Relaxed point defects in SrIr4In2Ge4 (I-42m)

Each is one defect in a periodic cell, named by the atoms that it adds and removes. Nearby atoms may have rearranged, and its site needn't be the most stable one. Unless it was free, the lattice is the bulk crystal's, which may come from another functional.

Ir in place of one Ge atom (Ge19In10Ir21Sr5, charge -3), relaxed in r2SCAN:
55
Lattice="6.9567 -6.9567 0 0 -6.9567 8.7405 -3.4784 -10.4351 -4.3703" pbc="T T T"
Sr 3.486 -17.371 -4.347
Ir 1.062 -14.986 -3.499
Ir -1.08 -12.836 -3.487
Ge 1.3 -12.617 -2.703
Ge -1.333 -8.265 -2.653
Ge 2.107 -16.084 -1.689
Ge -2.174 -11.782 -1.69
Ge 4.704 -11.697 -1.692
Ge 2.192 -9.208 -1.704
Ir -2.558 -9.502 -1.054
Ir 2.35 -18.496 -0.879
Ir 2.369 -11.539 -0.881
Ir 4.59 -9.291 -0.896
Sr 0.034 -13.858 -0.082
Sr -0.01 -6.96 -0.058
In 3.466 -20.871 0.023
In -0.015 -17.389 0.019
In 3.492 -6.945 -0.036
In -0.002 -3.453 -0.03
In -0.069 -10.373 0.21
In 3.541 -13.957 0.256
Ir -2.294 -11.685 0.838
Ir 2.225 -16.183 0.861
Ir 4.628 -11.537 0.885
Ir 2.36 -9.286 0.888
Ir 4.896 -15.974 1.502
Ge 2.272 -18.574 1.662
Ge -2.213 -16.129 1.7
Ge 2.238 -11.64 1.687
Ge 4.742 -9.171 1.688
Ge 2.188 -4.741 1.682
Ge 1.151 -15.087 2.673
Ge -1.196 -12.753 2.668
Ge 5.721 -12.618 2.692
Ge 1.278 -8.159 2.684
Ir 1.142 -19.717 3.447
Ir 1.181 -12.703 3.509
Ir -1.103 -8.028 3.477
Ir 1.119 -5.819 3.5
Ir -1.212 -15.12 3.567
Sr 3.53 -17.334 4.215
In 3.463 -13.898 4.345
In -0.007 -10.428 4.335
In 3.465 -20.836 4.356
In 0.029 -17.397 4.359
Sr 3.495 -10.411 4.37
Ir 1.071 -15.017 5.268
Ir -1.107 -12.832 5.286
Ir 5.858 -12.808 5.296
Ir 1.09 -8.057 5.275
Ge 1.278 -12.639 6.041
Ge 5.688 -15.159 6.07
Ge 4.733 -11.656 7.05
Ge 2.229 -9.179 7.046
Ir 2.34 -11.567 7.856

Ir in place of one Ge atom (Ge19In10Ir21Sr5, charge +2, atomic moments summing to 0.8 μB), relaxed in r2SCAN:
55
Lattice="6.9567 -6.9567 0 0 -6.9567 8.7405 -3.4784 -10.4351 -4.3703" pbc="T T T"
Ir 1.049 -15 -3.481
Ir -1.069 -12.852 -3.46
Ge 1.292 -12.631 -2.682
Ge -1.325 -8.254 -2.713
Ge 2.135 -16.123 -1.722
Ge -2.155 -11.759 -1.692
Ge 4.728 -11.701 -1.69
Ge 2.165 -9.21 -1.673
Ir -2.536 -9.468 -1.074
Ir 2.356 -18.506 -0.884
Ir 2.378 -11.556 -0.86
Ir 4.567 -9.324 -0.913
In 0.001 -17.379 0.043
In -3.453 -13.909 0.034
Sr 0.023 -13.878 -0.04
In 3.479 -6.958 -0.04
Sr 0.006 -6.932 -0.02
In -0.005 -3.474 -0.022
In 3.521 -13.945 0.096
In -0.038 -10.401 0.218
Ir 2.424 -16.345 0.93
Ir -2.414 -11.53 0.859
Ir 4.582 -11.518 0.924
Ir 2.403 -9.334 0.94
Ir 4.918 -15.883 1.488
Ge 2.184 -18.703 1.686
Ge -2.186 -16.113 1.698
Ge 2.218 -11.702 1.716
Ge 4.762 -9.154 1.676
Ge 2.171 -4.759 1.683
Ge 1.236 -15.182 2.656
Ge -1.297 -12.669 2.657
Ge 5.713 -12.557 2.722
Ge 1.356 -8.164 2.709
Ir -1.058 -8.016 3.395
Ir 1.079 -19.784 3.459
Ir -1.098 -15.012 3.475
Ir 1.077 -12.823 3.463
Ir 1.1 -5.836 3.5
Sr 3.509 -17.352 4.244
In 3.455 -20.855 4.397
Sr -3.454 -17.379 4.364
In 0.012 -17.408 4.382
In 3.458 -13.896 4.394
In 0.045 -10.446 4.41
Sr 3.488 -10.425 4.377
Ir 1.069 -15.029 5.279
Ir -1.104 -12.826 5.278
Ir 5.869 -12.826 5.284
Ir 1.079 -8.049 5.281
Ge 5.689 -15.162 6.082
Ge 1.27 -12.655 6.051
Ge 4.74 -11.707 7.057
Ge 2.186 -9.184 7.056
Ir 2.353 -11.559 7.839

Ir in place of one Ge atom (Ge19In10Ir21Sr5, charge +4, atomic moments summing to 0.8 μB), loosely relaxed in r2SCAN:
55
Lattice="6.9567 -6.9567 0 0 -6.9567 8.7405 -3.4784 -10.4351 -4.3703" pbc="T T T"
Ir 1.045 -14.991 -3.47
Ir -1.069 -12.856 -3.452
Ge 1.3 -12.622 -2.686
Ge -1.326 -8.249 -2.735
Ge 2.146 -16.109 -1.722
Ge -2.183 -11.775 -1.692
Ge 4.73 -11.703 -1.694
Ge 2.178 -9.191 -1.672
Ir -2.525 -9.471 -1.076
Ir 2.37 -18.507 -0.887
Ir 2.377 -11.548 -0.859
Ir 4.565 -9.33 -0.909
Sr 0.032 -13.883 -0.056
In -3.449 -13.919 0.048
In 3.482 -6.957 -0.034
Sr 0.015 -6.918 -0.013
In -0.008 -3.474 -0.021
In -0.007 -17.358 0.053
In -0.003 -10.398 0.145
In 3.517 -13.923 0.152
Ir 2.466 -16.363 0.917
Ir -2.437 -11.486 0.879
Ir 4.576 -11.508 0.92
Ir 2.41 -9.331 0.95
Ir 4.957 -15.93 1.479
Ge 2.171 -18.722 1.68
Ge -2.193 -16.12 1.702
Ge 2.208 -11.685 1.725
Ge 4.762 -9.155 1.687
Ge 2.163 -4.773 1.681
Ge 1.255 -15.183 2.649
Ge -1.302 -12.693 2.643
Ge 5.71 -12.545 2.721
Ge 1.357 -8.17 2.716
Ir -1.064 -8.006 3.377
Ir 1.067 -19.796 3.451
Ir -1.084 -15.016 3.455
Ir 1.069 -12.829 3.454
Ir 1.096 -5.841 3.498
Sr 3.502 -17.352 4.267
In 3.453 -20.854 4.398
Sr -3.463 -17.385 4.355
In 0.016 -17.414 4.388
In 3.458 -13.886 4.426
In 0.036 -10.441 4.404
Sr 3.475 -10.427 4.394
Ir 1.068 -15.03 5.273
Ir -1.108 -12.83 5.269
Ir 5.868 -12.827 5.283
Ir 1.07 -8.048 5.279
Ge 5.687 -15.164 6.085
Ge 1.266 -12.651 6.05
Ge 4.731 -11.724 7.062
Ge 2.169 -9.183 7.059
Ir 2.352 -11.551 7.842

Ir in place of one Ge atom (Ge19In10Ir21Sr5, charge -2, atomic moments summing to 0.9 μB), relaxed in r2SCAN:
55
Lattice="6.9567 -6.9567 0 0 -6.9567 8.7405 -3.4784 -10.4351 -4.3703" pbc="T T T"
Ir 1.057 -14.982 -3.502
Ir -1.07 -12.84 -3.488
Ge 1.299 -12.616 -2.698
Ge -1.318 -8.261 -2.653
Ge 2.108 -16.087 -1.7
Ge -2.169 -11.782 -1.696
Ge 4.712 -11.704 -1.685
Ge 2.181 -9.199 -1.692
Ir -2.554 -9.499 -1.069
Ir 2.354 -18.493 -0.882
Ir 2.376 -11.532 -0.882
Ir 4.58 -9.3 -0.895
Sr 0.026 -13.867 -0.079
In 3.465 -20.865 0.019
In -0.012 -17.393 0.02
Sr -0.012 -6.956 -0.031
In 3.489 -6.945 -0.034
In -0.004 -3.453 -0.029
In 3.536 -13.953 0.219
In -0.06 -10.373 0.192
Ir -2.289 -11.673 0.831
Ir 2.237 -16.181 0.852
Ir 4.615 -11.535 0.897
Ir 2.367 -9.292 0.904
Ir 4.876 -15.986 1.505
Ge 2.269 -18.582 1.655
Ge -2.196 -16.114 1.693
Ge 2.226 -11.654 1.692
Ge 4.742 -9.17 1.693
Ge 2.18 -4.742 1.678
Ge 1.169 -15.102 2.666
Ge -1.221 -12.732 2.667
Ge 5.713 -12.614 2.7
Ge 1.3 -8.16 2.698
Ir 1.136 -19.718 3.444
Ir 1.153 -12.739 3.503
Ir -1.102 -8.041 3.47
Ir 1.108 -5.824 3.491
Ir -1.18 -15.081 3.552
Sr 3.524 -17.34 4.233
In 0 -10.431 4.347
In 3.46 -20.836 4.368
Sr -3.459 -17.361 4.384
In 0.028 -17.393 4.355
In 3.468 -13.902 4.357
Sr 3.49 -10.415 4.368
Ir 1.074 -15.016 5.272
Ir -1.108 -12.831 5.293
Ir 5.865 -12.812 5.297
Ir 1.078 -8.045 5.285
Ge 1.27 -12.64 6.047
Ge 5.685 -15.164 6.077
Ge 4.74 -11.661 7.048
Ge 2.222 -9.176 7.043
Ir 2.346 -11.561 7.846

One interstitial In atom (Ge48In25Ir48Sr12, charge +3), relaxed in r2SCAN:
133
Lattice="0 13.9135 0 3.4784 3.4784 13.1108 13.9135 6.9567 0" pbc="T T T"
In 6.958 10.433 0.01
In 13.916 10.448 0.014
Ir 2.435 4.619 0.932
Ir 4.527 9.301 0.931
Ir 11.544 9.343 0.893
Ir 9.33 11.533 0.893
Ir 2.372 11.576 0.866
Ir 4.591 16.255 0.863
Ir 11.534 16.296 0.893
Ir 9.342 18.488 0.897
Ge 4.931 4.608 1.627
Ge 2.035 9.302 1.626
Ge 2.221 2.224 1.686
Ge 9.192 9.172 1.688
Ge 4.74 11.701 1.685
Ge 11.681 11.708 1.685
Ge 9.151 16.124 1.671
Ge 11.716 18.667 1.672
In 3.487 6.957 2.178
Ge 1.135 5.523 2.726
Ge 8.234 5.7 2.661
Ge 12.651 8.239 2.675
Ge 5.827 8.403 2.728
Ge 8.221 12.637 2.672
Ge 1.278 12.675 2.66
Ge 5.685 15.158 2.66
Ge 12.64 15.172 2.663
Ir 5.83 5.91 3.417
Ir 1.131 8.003 3.419
Ir 8.044 15.011 3.448
Ir 12.83 19.776 3.446
Ir 1.105 1.114 3.457
Ir 8.101 8.067 3.484
Ir 5.854 12.806 3.459
Ir 12.77 12.805 3.485
In 6.951 17.394 4.332
Sr 10.438 17.396 4.335
In 13.918 17.394 4.33
Sr 3.471 3.503 4.358
In 10.468 6.948 4.361
Sr 3.486 10.429 4.357
Sr 10.438 10.441 4.372
In 13.886 10.413 4.447
In 6.984 10.462 4.45
In 3.48 13.921 4.357
In 10.408 13.927 4.361
In 3.475 6.968 5.046
Ir 8.052 5.854 5.237
Ir 12.823 15.015 5.24
Ir 15.017 19.771 5.249
Ir 5.909 8.047 5.292
Ir 12.835 8.038 5.276
Ir 8.042 12.831 5.272
Ir 14.964 12.825 5.289
Ir 5.857 15.022 5.252
Ge 5.661 12.664 6.045
Ge 8.225 15.2 6.042
Ge 12.651 19.584 6.047
Ge 15.209 22.131 6.048
Ge 5.759 5.631 6.067
Ge 8.281 8.22 6.058
Ge 12.597 12.656 6.07
Ge 15.106 15.253 6.072
Ge 11.725 9.157 7.046
Ge 2.203 11.715 7.035
Ge 9.16 11.72 7.048
Ge 4.75 16.128 7.03
Ge 11.698 16.118 7.025
Ge 9.172 18.658 7.025
Ge 2.158 4.738 7.077
Ge 4.801 9.19 7.072
Ir 2.385 2.388 7.826
Ir 4.566 4.586 7.822
Ir 2.397 9.343 7.82
Ir 9.358 9.346 7.827
Ir 4.568 11.541 7.825
Ir 11.52 11.524 7.836
Ir 9.336 16.292 7.822
Ir 11.532 18.478 7.818
In 10.451 6.944 8.719
Sr 6.972 6.967 8.725
In 6.969 10.457 8.708
In 3.465 13.928 8.722
Sr 6.953 13.931 8.703
In 10.433 13.911 8.73
Sr 13.908 13.912 8.749
In 6.957 17.397 8.728
In 13.913 17.393 8.731
Sr 13.915 20.873 8.726
In 3.475 6.966 8.768
In 13.912 10.434 8.75
Ir 11.537 9.34 9.635
Ir 4.576 9.364 9.644
Ir 9.341 11.519 9.65
Ir 16.302 11.535 9.644
Ir 4.572 16.312 9.623
Ir 11.531 16.287 9.625
Ir 9.343 18.476 9.622
Ir 16.293 18.49 9.626
Ge 4.755 4.756 10.425
Ge 9.188 9.116 10.389
Ge 11.715 11.709 10.427
Ge 4.728 11.768 10.388
Ge 9.167 16.117 10.421
Ge 16.108 16.132 10.422
Ge 11.716 18.653 10.411
Ge 16.114 23.083 10.419
Ge 8.227 5.645 11.389
Ge 5.627 8.166 11.394
Ge 12.652 8.243 11.411
Ge 15.186 12.642 11.419
Ge 8.285 12.715 11.39
Ge 5.692 15.23 11.39
Ge 12.639 15.189 11.413
Ge 15.181 19.59 11.404
Ir 5.861 5.878 12.214
Ir 8.049 8.009 12.171
Ir 12.816 12.819 12.206
Ir 5.866 12.869 12.17
Ir 8.058 15 12.217
Ir 15.012 15.012 12.202
Ir 12.825 19.774 12.188
Ir 15.002 21.964 12.191
In 6.955 10.438 12.43
In 10.466 20.851 12.999
In 17.367 20.908 13.027
Sr 10.425 10.436 13.099
In 13.911 10.438 13.107
Sr 3.491 10.45 13.097
Sr 17.385 10.458 13.097
In 6.958 17.394 13.103
Sr 10.447 17.383 13.094
In 13.916 17.393 13.106

Ge in place of one In atom (Ge49In23Ir48Sr12, charge +1), relaxed in r2SCAN:
132
Lattice="0 13.9135 0 3.4784 3.4784 13.1108 13.9135 6.9567 0" pbc="T T T"
In 6.93 3.482 0.003
In 3.453 6.96 0.001
In 10.452 6.958 0.001
In 6.979 10.441 0.001
Ge 13.909 10.436 0.004
In 3.453 13.915 0.003
In 10.451 13.918 0.002
In 13.911 17.397 0.002
Ir 4.509 2.389 0.9
Ir 2.263 4.557 0.874
Ir 4.577 9.34 0.897
Ir 11.649 9.36 0.869
Ir 2.383 11.533 0.906
Ir 9.399 11.529 0.902
Ir 11.525 16.299 0.903
Ir 9.333 18.491 0.9
Ge 2.159 2.198 1.708
Ge 4.693 4.755 1.68
Ge 2.2 9.167 1.689
Ge 9.216 9.168 1.684
Ge 4.756 11.71 1.682
Ge 11.746 11.721 1.707
Ge 9.153 16.126 1.686
Ge 11.705 18.667 1.689
Ge 1.254 5.694 2.697
Ge 8.223 5.686 2.674
Ge 5.687 8.237 2.674
Ge 12.649 8.225 2.702
Ge 1.264 12.636 2.68
Ge 8.249 12.64 2.67
Ge 5.665 15.198 2.671
Ge 12.637 15.198 2.684
Ir 5.845 5.858 3.442
Ir 8.066 8.062 3.445
Ir 5.873 12.826 3.447
Ir 1.09 1.085 3.487
Ir 1.092 8.058 3.47
Ir 12.813 12.832 3.487
Ir 8.04 15.007 3.453
Ir 12.81 19.773 3.471
Sr 3.473 3.476 4.378
In 3.475 6.965 4.372
In 10.434 6.959 4.378
Sr 3.476 10.443 4.359
In 6.958 10.441 4.364
Sr 10.438 10.449 4.386
In 13.908 10.436 4.388
In 3.48 13.911 4.373
In 10.429 13.929 4.378
In 6.953 17.394 4.365
Sr 10.431 17.399 4.369
In 13.906 17.394 4.381
Ir 8.045 5.867 5.262
Ir 5.869 8.053 5.258
Ir 12.813 8.053 5.286
Ir 8.053 12.823 5.268
Ir 15.005 12.821 5.277
Ir 5.864 15.012 5.264
Ir 12.816 15.016 5.284
Ir 15.002 19.77 5.276
Ge 5.675 5.684 6.044
Ge 8.236 8.239 6.049
Ge 5.681 12.645 6.048
Ge 12.631 12.649 6.071
Ge 8.232 15.194 6.058
Ge 15.19 15.193 6.054
Ge 12.628 19.598 6.069
Ge 15.185 22.136 6.067
Ge 2.202 4.75 7.046
Ge 4.755 9.169 7.03
Ge 4.754 16.115 7.046
Ge 11.705 9.161 7.064
Ge 2.203 11.711 7.05
Ge 9.158 11.718 7.058
Ge 11.708 16.12 7.062
Ge 9.153 18.676 7.054
Ir 2.383 2.381 7.832
Ir 4.574 4.572 7.826
Ir 2.385 9.343 7.829
Ir 9.335 9.345 7.84
Ir 4.574 11.534 7.825
Ir 11.526 11.53 7.848
Ir 9.342 16.305 7.844
Ir 11.517 18.485 7.852
In 3.479 6.958 8.726
Sr 6.95 6.97 8.715
In 6.959 10.449 8.737
In 13.909 10.432 8.744
In 3.477 13.914 8.734
Sr 6.957 13.92 8.735
Sr 13.918 13.916 8.724
In 6.955 17.396 8.738
In 13.913 17.398 8.742
Sr 13.909 20.875 8.743
In 10.427 6.961 8.752
In 10.433 13.917 8.752
Ir 4.577 9.349 9.619
Ir 16.296 11.523 9.623
Ir 4.576 16.291 9.635
Ir 16.295 18.495 9.639
Ir 11.514 9.345 9.661
Ir 9.348 11.53 9.66
Ir 11.542 16.288 9.664
Ir 9.32 18.5 9.664
Ge 4.738 4.743 10.408
Ge 9.137 9.16 10.439
Ge 4.749 11.715 10.425
Ge 11.725 11.716 10.441
Ge 9.161 16.124 10.433
Ge 16.134 16.131 10.409
Ge 11.699 18.667 10.435
Ge 16.12 23.072 10.428
Ge 8.167 5.686 11.425
Ge 5.646 8.245 11.402
Ge 12.632 8.231 11.427
Ge 8.229 12.644 11.423
Ge 15.223 12.632 11.399
Ge 5.682 15.188 11.419
Ge 12.698 15.191 11.429
Ge 15.182 19.6 11.418
Ir 5.735 5.884 12.236
Ir 7.991 8.047 12.21
Ir 5.859 12.821 12.203
Ir 12.876 12.825 12.21
Ir 8.055 15.011 12.21
Ir 15.129 14.991 12.237
Ir 12.808 19.776 12.209
Ir 15.004 21.966 12.204
Sr 3.477 3.512 13.107
Sr 10.433 10.44 13.105
Sr 10.432 17.397 13.107
Sr 17.388 17.37 13.108

One interstitial Ir atom (Ge48In24Ir49Sr12, charge +3), relaxed in r2SCAN:
133
Lattice="0 13.9135 0 3.4784 3.4784 13.1108 13.9135 6.9567 0" pbc="T T T"
In 6.975 3.498 0.014
In 13.907 17.376 0.009
In 3.492 13.912 0.435
Ir 4.561 2.415 0.931
Ir 2.385 4.544 0.873
Ir 11.541 9.33 0.892
Ir 4.582 9.37 0.873
Ir 2.408 11.501 0.934
Ir 9.347 11.528 0.896
Ir 11.531 16.293 0.897
Ir 9.352 18.485 0.904
Ge 2.17 2.243 1.709
Ge 4.758 4.788 1.677
Ge 2.199 9.13 1.679
Ge 9.176 9.168 1.688
Ge 4.788 11.667 1.717
Ge 11.707 11.69 1.691
Ge 9.165 16.117 1.682
Ge 11.718 18.664 1.681
Ge 1.281 5.669 2.659
Ge 8.243 5.687 2.673
Ge 12.639 8.224 2.679
Ge 5.682 8.252 2.667
Ge 1.268 12.603 2.707
Ge 8.25 12.635 2.675
Ge 5.693 15.228 2.71
Ge 12.639 15.182 2.674
Ir 5.865 5.884 3.448
Ir 12.828 12.809 3.449
Ir 1.099 1.079 3.467
Ir 1.099 8.033 3.453
Ir 8.05 8.057 3.451
Ir 5.875 12.836 3.462
Ir 8.058 15.004 3.459
Ir 12.82 19.767 3.469
In 6.97 17.403 4.336
Sr 10.45 17.389 4.34
Sr 3.477 3.497 4.37
In 3.476 6.969 4.35
In 10.437 6.964 4.359
Sr 3.473 10.436 4.381
In 6.961 10.442 4.361
Sr 10.44 10.433 4.365
In 13.915 10.425 4.363
In 3.485 13.912 4.394
In 10.453 13.904 4.353
In 13.915 17.38 4.37
Ir 8.045 5.872 5.266
Ir 12.822 8.046 5.272
Ir 5.865 8.069 5.26
Ir 8.06 12.814 5.263
Ir 15.01 12.806 5.256
Ir 5.887 15.007 5.288
Ir 12.834 14.999 5.265
Ir 15.012 19.768 5.275
Ge 5.648 5.723 6.029
Ge 12.64 12.632 6.049
Ge 8.28 15.159 6.038
Ge 15.201 15.179 6.046
Ge 8.226 8.24 6.057
Ge 5.701 12.637 6.07
Ge 12.649 19.602 6.073
Ge 15.177 22.134 6.072
Ge 11.709 9.153 7.044
Ge 4.712 16.058 7.049
Ge 11.76 16.113 7.048
Ge 9.221 18.729 7.027
Ge 2.158 4.755 7.058
Ge 4.768 9.166 7.053
Ge 2.209 11.713 7.056
Ge 9.153 11.709 7.053
Ir 4.542 4.551 7.787
Ir 2.39 9.342 7.822
Ir 9.344 9.344 7.829
Ir 4.582 11.528 7.833
Ir 11.53 11.523 7.829
Ir 9.388 16.324 7.787
Ir 2.395 2.368 7.853
Ir 11.518 18.498 7.855
In 6.976 17.424 8.205
In 3.473 6.967 8.7
Sr 6.976 6.952 8.747
In 6.965 10.449 8.744
In 13.903 10.43 8.744
In 10.444 13.906 8.707
Sr 13.914 13.919 8.715
In 13.929 17.397 8.745
In 10.44 6.973 8.768
In 3.47 13.893 8.769
Sr 6.945 13.955 8.758
Sr 13.911 20.873 8.75
Ir 4.584 9.327 9.636
Ir 11.534 9.343 9.639
Ir 9.342 11.543 9.642
Ir 16.284 11.544 9.623
Ir 11.561 16.28 9.618
Ir 16.299 18.479 9.641
Ir 4.565 16.264 9.665
Ir 9.344 18.51 9.675
Ge 4.734 4.794 10.351
Ge 9.166 9.184 10.431
Ge 4.751 11.688 10.43
Ge 11.704 11.711 10.426
Ge 9.184 16.087 10.352
Ge 16.127 16.114 10.423
Ge 11.707 18.638 10.444
Ge 16.126 23.104 10.448
Ir 6.924 17.382 10.861
Ge 5.708 8.22 11.412
Ge 12.631 8.234 11.428
Ge 15.187 12.632 11.417
Ge 8.21 12.65 11.405
Ge 12.647 15.185 11.417
Ge 15.198 19.588 11.424
Ge 8.287 5.688 11.499
Ge 5.63 15.193 11.51
Ir 5.847 5.845 12.169
Ir 8.078 8.078 12.218
Ir 5.837 12.794 12.215
Ir 12.823 12.811 12.197
Ir 8.073 15.023 12.16
Ir 15.014 15.003 12.198
Ir 12.822 19.769 12.199
Ir 15.009 21.964 12.193
Sr 3.508 3.494 13.1
In 3.476 6.957 13.083
In 6.959 10.44 13.08
In 13.92 10.43 13.106
Sr 10.439 10.452 13.096
In 10.446 13.92 13.081
Sr 10.417 17.388 13.097
In 13.913 17.388 13.106
Sr 17.386 17.384 13.096

One interstitial Ir atom (Ge48In24Ir49Sr12, charge +2, atomic moments summing to 0.7 μB), relaxed in r2SCAN:
133
Lattice="0 13.9135 0 3.4784 3.4784 13.1108 13.9135 6.9567 0" pbc="T T T"
In 6.968 3.494 0.013
In 10.439 6.952 -0.001
In 10.429 13.908 0
In 13.904 17.375 0.009
In 3.485 13.91 0.454
Ir 4.555 2.412 0.935
Ir 2.378 4.546 0.876
Ir 11.535 9.329 0.897
Ir 4.58 9.363 0.877
Ir 2.405 11.497 0.936
Ir 9.342 11.527 0.898
Ir 11.527 16.291 0.901
Ir 9.345 18.485 0.906
Ge 2.16 2.245 1.709
Ge 4.755 4.787 1.679
Ge 2.195 9.127 1.682
Ge 9.166 9.164 1.69
Ge 4.791 11.662 1.715
Ge 11.707 11.693 1.69
Ge 9.159 16.115 1.681
Ge 11.712 18.664 1.683
Ge 1.273 5.669 2.662
Ge 8.233 5.687 2.674
Ge 5.681 8.244 2.667
Ge 12.635 8.219 2.678
Ge 1.259 12.6 2.707
Ge 8.241 12.637 2.674
Ge 5.696 15.224 2.708
Ge 12.638 15.18 2.675
Ir 1.094 1.077 3.47
Ir 5.859 5.878 3.455
Ir 1.096 8.032 3.458
Ir 8.046 8.054 3.459
Ir 5.869 12.832 3.464
Ir 12.822 12.809 3.454
Ir 8.056 15.003 3.463
Ir 12.814 19.765 3.472
Sr 10.444 17.387 4.344
Sr 3.476 3.493 4.368
In 3.471 6.965 4.357
In 10.431 6.96 4.365
Sr 3.471 10.434 4.383
In 6.956 10.439 4.368
Sr 10.436 10.432 4.367
In 13.908 10.423 4.367
In 3.482 13.912 4.395
In 10.447 13.9 4.357
In 6.966 17.4 4.35
In 13.911 17.378 4.377
Ir 8.039 5.869 5.27
Ir 12.816 8.045 5.275
Ir 5.858 8.065 5.265
Ir 8.056 12.811 5.265
Ir 15.005 12.803 5.259
Ir 5.883 15.004 5.289
Ir 12.828 14.999 5.268
Ir 15.007 19.767 5.279
Ge 5.641 5.715 6.034
Ge 8.278 15.159 6.038
Ge 8.221 8.238 6.062
Ge 5.694 12.633 6.068
Ge 12.635 12.632 6.052
Ge 15.197 15.175 6.051
Ge 12.642 19.598 6.073
Ge 15.177 22.134 6.071
Ge 11.703 9.155 7.048
Ge 4.702 16.062 7.042
Ge 11.752 16.113 7.049
Ge 9.213 18.718 7.028
Ge 2.158 4.752 7.056
Ge 4.76 9.164 7.055
Ge 2.206 11.71 7.057
Ge 9.154 11.707 7.054
Ir 4.537 4.549 7.795
Ir 2.385 9.339 7.826
Ir 9.337 9.339 7.836
Ir 4.577 11.527 7.839
Ir 11.526 11.523 7.832
Ir 9.38 16.32 7.795
Ir 2.392 2.367 7.855
Ir 11.512 18.496 7.857
In 6.965 17.409 8.232
In 3.466 6.963 8.717
In 6.958 10.443 8.745
In 13.903 10.432 8.748
In 10.442 13.906 8.719
Sr 13.91 13.916 8.722
In 13.922 17.396 8.748
Sr 6.972 6.941 8.751
In 10.435 6.971 8.772
In 3.468 13.892 8.774
Sr 6.941 13.949 8.757
Sr 13.909 20.871 8.752
Ir 4.579 9.326 9.639
Ir 11.531 9.341 9.642
Ir 9.335 11.54 9.643
Ir 16.271 11.549 9.622
Ir 11.559 16.274 9.619
Ir 16.293 18.477 9.644
Ir 4.558 16.26 9.669
Ir 9.344 18.51 9.68
Ge 4.738 4.787 10.35
Ge 9.163 9.182 10.433
Ge 4.745 11.686 10.434
Ge 11.702 11.71 10.428
Ge 9.172 16.085 10.353
Ge 16.121 16.111 10.426
Ge 11.708 18.638 10.441
Ge 16.114 23.103 10.443
Ir 6.925 17.382 10.887
Ge 5.707 8.219 11.411
Ge 12.632 8.23 11.427
Ge 8.205 12.646 11.408
Ge 15.176 12.638 11.415
Ge 12.647 15.179 11.416
Ge 15.19 19.591 11.424
Ge 8.273 5.681 11.501
Ge 5.637 15.189 11.505
Ir 5.836 5.848 12.173
Ir 8.076 8.076 12.223
Ir 5.833 12.789 12.22
Ir 12.817 12.81 12.204
Ir 8.076 15.015 12.168
Ir 15.009 15.005 12.205
Ir 12.817 19.767 12.203
Ir 15.006 21.965 12.2
Sr 3.506 3.492 13.097
In 6.955 10.435 13.088
Sr 10.439 10.449 13.1
In 10.445 13.915 13.084
In 17.382 13.912 13.084
Sr 10.412 17.382 13.095
Sr 17.382 17.382 13.1
